Relaxed surfaces of CdSiAsP (Cc)

Miller indices refer to the conventional cell with roughly a = 10.7 Å, b = 8.2 Å, c = 6.7 Å, beta = 142.5°. A slab's termination, or an adsorbate's site, needn't be the most stable one. Unless it was free, the lattice is the bulk crystal's, which may come from another functional.

A (001) slab (6 As, 6 Cd, 6 P and 6 Si atoms), relaxed in r2SCAN+rVV10 with the first 8 atoms held:
24
Lattice="6.714 0 0 -1.7217 6.4895 0 0 0 24.9682" pbc="T T F"
As 2.124 5.018 11.285
Si 3.972 0.87 11.423
Cd -0.314 4.029 11.528
P 6.132 1.492 11.635
As 2.773 1.545 13.333
Si 0.542 0.822 13.471
Cd 3.104 4.155 13.575
P -1.226 5.064 13.683
As -0.205 1.635 6.829
P 2.046 4.52 7.441
Cd 4.279 0.579 7.731
Si 0.021 3.636 7.821
As 5.316 4.82 9.221
Cd 0.589 0.994 9.36
Si 3.092 4.025 9.356
P 3.023 1.78 9.606
As -0.439 1.82 15.341
Si -0.291 4.159 15.544
Cd 3.825 0.925 15.723
P 1.874 4.837 15.767
Si 3.21 3.684 17.113
Cd 0.868 0.689 17.296
As 5.35 4.568 17.603
P 3.012 1.784 18.071

A (010) slab (6 As, 6 Cd, 6 P and 6 Si atoms), relaxed in r2SCAN+rVV10:
24
Lattice="6.6694 0 0 1.7308 6.5352 0 0 0 24.9243" pbc="T T F"
As 1.507 0.122 6.788
P 5.954 2.995 7.44
Cd 5.43 5.537 7.688
Si 1.308 2.104 7.835
P 2.698 3.231 9.15
Si 4.85 2.522 9.332
Cd 2.499 5.821 9.265
As 4.986 0.194 9.636
As 5.808 3.466 11.287
Cd 1.576 2.48 11.375
P 3.561 6.455 11.547
Si 5.724 5.809 11.551
Si 2.39 5.809 13.373
P 6.895 6.455 13.377
Cd 4.911 2.48 13.549
As 2.473 3.466 13.637
As 1.651 0.194 15.288
Si 1.516 2.522 15.592
Cd 5.833 5.821 15.659
P 6.032 3.231 15.775
Si 4.643 2.104 17.089
Cd 2.096 5.537 17.236
P 2.619 2.995 17.485
As 4.842 0.122 18.136

A (42-1) slab (12 As, 12 Cd, 12 P and 12 Si atoms), relaxed in r2SCAN+rVV10 with the first 16 atoms held:
48
Lattice="5.7908 0 0 -0.1004 15.6509 0 0 0 24.5533" pbc="T T F"
As 4.271 14.917 11.128
Si -0.042 13.094 11.245
Cd 0.126 1.395 11.283
As 4.128 3.339 11.277
Cd 0.005 5.379 11.349
Si 5.716 9.224 11.285
P 4.573 11.171 11.269
P 4.321 7.461 11.457
As 1.427 9.214 13.096
P 1.729 5.468 13.237
Si 2.905 7.392 13.214
As 1.183 13.288 13.245
Si 2.872 3.521 13.254
Cd 2.973 11.344 13.252
Cd 2.851 15.328 13.317
P 1.477 1.759 13.426
As 4.125 10.579 6.85
P 4.489 6.929 7.136
As 3.727 14.807 7.075
P 4.193 3.318 7.45
Cd 5.29 12.81 7.718
Cd 5.447 1.054 7.792
Si 5.275 8.903 7.774
Si 5.375 5.089 7.975
As 1.506 5.006 9.174
Cd 2.943 11.137 9.236
Si 2.832 14.926 9.208
P 1.712 1.205 9.281
Si 2.904 3.094 9.273
Cd 2.982 7.155 9.274
As 1.198 9.082 9.326
P 1.379 13.165 9.456
As 4.374 3.499 15.109
As 4.159 7.557 15.186
Si -0.071 13.509 15.232
P 4.564 15.423 15.223
Si 0.124 1.682 15.291
Cd 0.186 5.587 15.309
Cd 0.032 9.577 15.337
P 4.392 11.663 15.378
Si 2.555 11.516 16.538
Si 2.432 7.681 16.724
Cd 2.562 15.615 16.761
Cd 2.427 3.878 16.884
As 1.254 13.305 17.179
As 0.966 1.8 17.446
P 1.681 9.674 17.372
P 1.341 6.096 17.612

A (110) slab (12 As, 12 Cd, 12 P and 12 Si atoms), relaxed in r2SCAN+rVV10 with the first 22 atoms held:
48
Lattice="6.6694 0 0 1.7308 10.476 0 0 0 29.703" pbc="T T F"
Cd 1.524 3.84 11.669
Cd 5.725 9.078 11.669
As 4.894 1.005 12.298
As 2.425 6.243 12.298
Cd 0.659 0.309 13.032
Cd 4.859 5.547 13.032
P 1.779 2.467 13.814
P 5.979 7.705 13.814
Si 3.931 1.939 14.226
Si 1.462 7.177 14.226
P 5.113 3.76 14.846
P 2.644 8.998 14.846
Si 0.597 3.475 15.452
Si 4.797 8.713 15.452
As 4.029 0.324 15.935
As 1.56 5.562 15.935
Cd 3.994 5.001 16.777
Cd 8.194 10.239 16.777
As 0.694 2.166 17.405
As 4.894 7.404 17.405
Cd 3.128 1.47 18.139
Cd 7.328 6.708 18.139
As 6.364 4.036 7.485
Cd 2.154 4.596 8.233
Cd 4.778 9.178 8.268
P 6.176 1.799 8.45
P 3.635 6.648 8.613
Si 1.614 0.815 9.011
Si 5.697 5.733 9.172
P 6.795 7.726 9.556
P 2.788 2.606 9.737
Si 4.933 2.33 10.326
Si 2.31 7.564 10.294
As 3.188 9.702 10.831
As 5.753 4.366 11.02
P 4.326 3.638 18.796
P 1.681 8.939 18.912
Si 6.42 3.126 19.347
Si 3.786 8.26 19.362
P 4.944 10.109 19.959
P 1.06 4.852 20.146
Si 3.345 4.527 20.576
Si 7.049 9.586 20.693
As 6.05 1.538 21.195
As 3.882 6.773 21.233
Cd 6.545 6.958 21.241
Cd 2.127 1.378 21.549
As 4.145 2.932 22.304
